Relaxed structures: F-43m GaAs(110) on Fm-3m HfO2(110)

3 cells of GaAs(110) on 4 of HfO2(110), with [1-1-2] along [1-10]; the film is strained by +3.0% and +3.0% in the plane and −1.4% along its normal. The learned potential PET-MAD placed the film on the substrate, for up to three pairs of terminations. DFT then relaxed up to 6 Å on each side of the interface, with the rest of the substrate held and the rest of the film rigid, and the same atoms of each slab alone.

The strained slab of F-43m GaAs(110) alone (36 As and 36 Ga atoms), relaxed in r2SCAN+rVV10:
72
Lattice="7.1247 0 0 0 10.0759 0 0 0 35.84" pbc="T T F"
As 1.219 1.464 6.905
As 3.595 4.824 6.905
As 5.968 8.183 6.904
Ga 3.361 2.469 7.561
Ga 5.737 5.829 7.561
Ga 0.987 9.186 7.56
Ga 0.145 2.229 8.993
Ga 2.52 5.588 8.993
Ga 4.895 8.947 8.992
As 4.922 1.37 9.063
As 0.172 4.728 9.063
As 2.548 8.087 9.063
As 1.322 1.393 11.014
Ga 3.686 2.243 11.039
As 3.697 4.753 11.014
Ga 6.061 5.602 11.039
As 6.071 8.111 11.014
Ga 1.311 8.96 11.039
As 4.901 1.384 12.996
Ga 0.128 2.239 12.996
As 0.151 4.743 12.996
Ga 2.503 5.597 12.996
As 2.526 8.101 12.996
Ga 4.878 8.956 12.996
As 1.339 1.384 14.966
Ga 3.691 2.239 14.966
As 3.714 4.743 14.966
Ga 6.066 5.597 14.966
As 6.089 8.101 14.966
Ga 1.316 8.956 14.966
As 4.901 1.384 16.936
Ga 0.128 2.239 16.936
As 0.151 4.743 16.936
Ga 2.503 5.597 16.936
As 2.526 8.101 16.936
Ga 4.878 8.956 16.936
As 1.339 1.384 18.905
Ga 3.691 2.239 18.905
As 3.714 4.743 18.905
Ga 6.066 5.597 18.905
As 6.089 8.101 18.905
Ga 1.316 8.956 18.905
As 4.901 1.384 20.875
Ga 0.128 2.239 20.875
As 0.151 4.743 20.875
Ga 2.503 5.597 20.875
As 2.526 8.101 20.875
Ga 4.878 8.956 20.875
As 1.339 1.384 22.844
Ga 3.691 2.239 22.845
As 3.714 4.743 22.844
Ga 6.066 5.597 22.845
As 6.089 8.101 22.844
Ga 1.316 8.956 22.845
As 4.881 1.398 24.825
Ga 0.118 2.246 24.803
As 0.131 4.756 24.825
Ga 2.493 5.605 24.803
As 2.506 8.115 24.825
Ga 4.868 8.963 24.803
As 1.352 1.372 26.781
As 3.726 4.731 26.781
As 6.101 8.089 26.781
Ga 3.699 2.232 26.857
Ga 6.074 5.591 26.857
Ga 1.324 8.95 26.857
Ga 6.917 2.467 28.298
Ga 2.167 5.825 28.298
Ga 4.542 9.184 28.298
As 4.771 1.466 28.953
As 0.021 4.825 28.953
As 2.396 8.184 28.953
